Relaxed crystal structures

ThHf(CN2)N2 (Cmcm), relaxed in r2SCAN:
{"group": "Cmcm", "cell": {"a": 5.459, "b": 12.215, "c": 5.718}, "sites": [["Th", "4c", 0, 0.0989, 0.25], ["Hf", "4c", 0, 0.4283, 0.25], ["C", "4c", 0, 0.7818, 0.25], ["N", "8e", 0.2575, 0, 0], ["N", "8g", 0.2251, 0.7822, 0.25]]}

Th2(CN2)N2 (Immm), relaxed in r2SCAN:
{"group": "Immm", "cell": {"a": 3.905, "b": 4.362, "c": 16.262}, "sites": [["Th", "4i", 0, 0, 0.1805], ["C", "2b", 0, 0.5, 0.5], ["N", "4j", 0.5, 0, 0.0754], ["N", "4j", 0.5, 0, 0.2652]]}
